Relaxed crystal structures

ZnBe2N2 (P-3m1), relaxed in HSE06:
{"group": "P-3m1", "cell": {"a": 2.933, "c": 5.119}, "sites": [["Zn", "1a", 0, 0, 0], ["Be", "2d", "1/3", "2/3", 0.368], ["N", "2d", "1/3", "2/3", 0.7169]]}

Zn3N2 (Pn-3m), relaxed in HSE06:
{"group": "Pn-3m", "origin": 1, "cell": {"a": 4.909}, "sites": [["Zn", "6d", 0, 0.5, 0.5], ["N", "4b", 0.25, 0.25, 0.25]]}

Mg3N2 (Pn-3m), relaxed in HSE06:
{"group": "Pn-3m", "origin": 1, "cell": {"a": 4.999}, "sites": [["Mg", "6d", 0, 0.5, 0.5], ["N", "4b", 0.25, 0.25, 0.25]]}

MgB2C2 (P-3m1), relaxed in HSE06:
{"group": "P-3m1", "cell": {"a": 2.811, "c": 5.338}, "sites": [["Mg", "1a", 0, 0, 0], ["B", "2d", "1/3", "2/3", 0.3619], ["C", "2d", "1/3", "2/3", 0.7047]]}

BeAl2C2 (P-3m1), relaxed in r2SCAN:
{"group": "P-3m1", "cell": {"a": 3.303, "c": 5.225}, "sites": [["Be", "1a", 0, 0, 0], ["Al", "2d", "1/3", "2/3", 0.3262], ["C", "2d", "1/3", "2/3", 0.7532]]}
